Relaxed surfaces of MnZnS2 (I-42d)

Miller indices refer to the conventional cell with roughly a = 5.5 Å, c = 11.0 Å. A slab's termination, or an adsorbate's site, needn't be the most stable one. Unless it was free, the lattice is the bulk crystal's, which may come from another functional.

A (110) slab (6 Mn, 12 S and 6 Zn atoms), relaxed in r2SCAN:
24
Lattice="6.6701 0 0 -2.1459 6.3155 0 0 0 24.0658" pbc="T T F"
S -1.064 5.497 7.026
S 3.366 2.423 7.086
Mn 3.108 0.154 7.599
Zn 5.333 3.355 7.642
Zn 2.324 3.106 9.028
Mn -2.062 6.267 9.033
S 0.101 2.352 9.108
S 2.358 5.443 9.201
S 3.391 2.293 10.992
Mn -1.02 3.109 11.105
S -0.962 5.515 11.061
Zn 1.258 6.268 11.109
Mn 2.315 3.109 12.961
S 2.373 5.515 13.005
Zn -2.078 6.268 12.957
S 0.056 2.293 13.074
S -0.977 5.444 14.865
S 3.436 2.352 14.959
Zn -1.011 3.106 15.039
Mn 1.273 6.267 15.033
Zn 2 3.354 16.427
Mn 6.442 0.154 16.467
S 0.031 2.423 16.98
S 2.27 5.497 17.04

A (102) slab (12 Mn, 24 S and 12 Zn atoms), relaxed in r2SCAN:
48
Lattice="5.4934 0 0 0 15.4375 0 0 0 24.0019" pbc="T T F"
S 4.126 1.981 7.018
S 4.166 5.781 7.038
S 4.093 9.572 7.088
S 4.047 13.496 7.057
Mn 5.197 0.005 7.591
Zn 5.171 3.87 7.644
Mn 5.211 11.559 7.598
Zn 5.181 7.687 7.654
Mn 2.845 1.903 9.01
Mn 2.82 5.758 9.011
Zn 2.824 9.622 9.013
Zn 2.844 13.483 9.027
S 1.403 3.825 9.14
S 1.444 7.722 9.112
S 1.51 11.556 9.137
S 1.47 15.376 9.163
S 4.245 1.878 10.996
S 4.184 5.698 11.03
S 4.133 9.597 11.001
S 4.199 13.496 10.973
Zn 0.079 3.808 11.088
Mn 0.071 7.668 11.091
Mn 0.077 11.523 11.075
Zn 0.089 15.388 11.071
Mn 2.818 1.854 12.912
Zn 2.825 5.714 12.915
Zn 2.836 9.571 12.932
Mn 2.824 13.436 12.929
S 1.437 3.824 12.973
S 1.499 7.644 13.007
S 1.452 11.463 13.03
S 1.387 15.362 13.002
S 4.217 9.583 14.84
S 4.19 1.799 14.891
S 4.149 5.697 14.862
S 4.256 13.404 14.866
Mn 0.073 3.764 14.991
Mn 0.098 7.619 14.992
Zn 0.097 11.476 14.976
Zn 0.077 15.337 14.991
Zn 2.434 1.835 16.349
Zn 2.425 5.651 16.359
Mn 2.45 9.516 16.411
Mn 2.464 13.401 16.405
S 1.3 11.463 16.947
S 1.345 15.388 16.915
S 1.419 3.741 16.965
S 1.379 7.54 16.985

A (103) slab (16 Mn, 32 S and 16 Zn atoms), relaxed in r2SCAN with the first 22 atoms held:
64
Lattice="10.2394 0 0 2.9472 10.5841 0 0 0 26.359" pbc="T T F"
S 3.632 3.265 11.263
S 5.105 8.557 11.263
Zn 5.044 1.447 11.67
Zn 6.518 6.739 11.67
S 7.221 2.211 12.047
S 8.695 7.503 12.047
Zn 8.69 0.431 12.425
Zn 10.164 5.723 12.425
S 0.6 1.259 12.831
S 2.073 6.551 12.831
Mn 3.57 4.708 13.179
Mn 5.044 10 13.179
S 4.302 0.282 13.557
S 5.776 5.574 13.557
Mn 7.217 3.693 13.934
Mn 8.69 8.985 13.934
S 9.451 4.496 14.283
S 10.924 9.788 14.283
Zn 10.863 2.678 14.689
Zn 12.336 7.97 14.689
S 2.801 3.442 15.067
S 4.274 8.734 15.067
S 6.088 9.037 7.274
S 4.401 2.938 7.422
Mn 3.423 0.841 7.649
S 9.543 7.434 8.147
S 8.239 2.222 8.152
Mn 7.222 7.199 8.234
Mn 6.04 1.654 8.405
S 2.897 6.291 8.876
S 1.428 1.054 9.044
Zn 9.438 0.618 9.114
Zn 10.939 5.927 9.058
Zn 4.209 4.436 9.255
Zn 5.578 9.64 9.397
S 6.422 5.418 9.687
S 4.993 0.051 9.811
Mn 7.934 3.569 10.109
Mn 9.451 8.763 10.094
S 10.167 4.352 10.543
S 11.683 9.594 10.55
Mn 2.901 7.642 10.824
Mn 1.417 2.504 10.942
Zn 4.229 1.679 15.459
Zn 5.644 6.88 15.542
S 6.42 2.466 15.837
S 7.873 7.751 15.828
Mn 7.921 0.644 16.25
Mn 9.489 6.009 16.244
S 10.158 1.51 16.57
S 11.715 6.889 16.711
Mn 4.361 10.129 16.862
Mn 2.825 4.816 17.121
Zn 6.618 4.266 17.238
S 3.585 0.445 17.34
Zn 8.211 9.454 17.286
S 4.987 5.769 17.43
Zn 10.175 3.368 18.002
Zn 11.961 8.79 18.076
S 8.577 4.871 18.156
S 10.124 10.115 18.23
Mn 1.741 1.194 18.834
S 1.934 3.515 18.994
S 3.643 9.591 19.019

A (111) slab (12 Mn, 24 S and 12 Zn atoms, net moment 0.1 μB), relaxed in r2SCAN with the first 20 atoms held:
48
Lattice="7.7688 0 0 -3.8844 11.5194 0 0 0 24.8288" pbc="T T F"
Zn 0 5.105 10.375
Mn 3.884 5.105 10.375
S 3.922 0.634 10.797
S -0.037 0.609 10.867
Mn 1.942 1.897 11.289
Zn 5.827 1.897 11.289
S -1.98 8.946 11.711
S 1.98 8.921 11.782
Mn 0 10.21 12.203
Zn 3.884 10.21 12.203
S 0.037 5.739 12.625
S 3.847 5.713 12.696
Mn -1.942 7.002 13.118
Zn 1.942 7.002 13.118
S 5.789 2.531 13.54
S 1.98 2.506 13.61
Mn 0 3.795 14.032
Zn 3.884 3.795 14.032
S -0.037 10.818 14.524
S 3.922 10.843 14.454
S 0.019 1.888 7.11
S 3.828 1.85 7.136
Zn 1.925 2.62 7.98
Mn 5.815 2.691 7.965
S -1.944 10.171 8.116
S 1.924 10.192 8.093
Zn -0.016 11.366 8.317
Mn 3.866 11.416 8.422
S 3.917 6.954 9.03
S 0.001 6.941 9.074
Zn -1.917 8.165 9.137
Mn 1.967 8.219 9.308
S 1.912 3.837 9.969
S 5.861 3.832 10.073
Mn 3.895 8.561 14.558
Zn 1.929 0.574 14.961
Mn 5.838 0.574 14.953
Zn -0.019 8.727 15.224
S 1.933 7.66 15.524
S -1.94 7.594 15.562
Mn 1.93 5.388 15.885
Zn 5.886 5.436 16.134
S 3.944 4.363 16.422
S -0.013 4.273 16.492
Mn 3.914 2.082 17.046
Zn -0.027 2.046 17.111
S 5.859 0.901 17.335
S 1.904 0.964 17.274
